Relaxed crystal structures

Sr6N3ClF2 (P-3m1), relaxed in r2SCAN:
{"group": "P-3m1", "cell": {"a": 3.812, "c": 19.246}, "sites": [["Sr", "2c", 0, 0, 0.2445], ["Sr", "2d", "1/3", "2/3", 0.0705], ["Sr", "2d", "1/3", "2/3", 0.6144], ["N", "1a", 0, 0, 0], ["N", "2d", "1/3", "2/3", 0.3152], ["Cl", "1b", 0, 0, 0.5], ["F", "2d", "1/3", "2/3", 0.8424]]}
